Relaxed crystal structures

MgZnSeS (R3m), relaxed in r2SCAN:
{"group": "R3m", "cell": {"a": 4.007, "c": 19.599}, "sites": [["Mg", "3a", 0, 0, 0], ["Zn", "3a", 0, 0, 0.4921], ["S", "3a", 0, 0, 0.3728], ["Se", "3a", 0, 0, 0.8683]]}
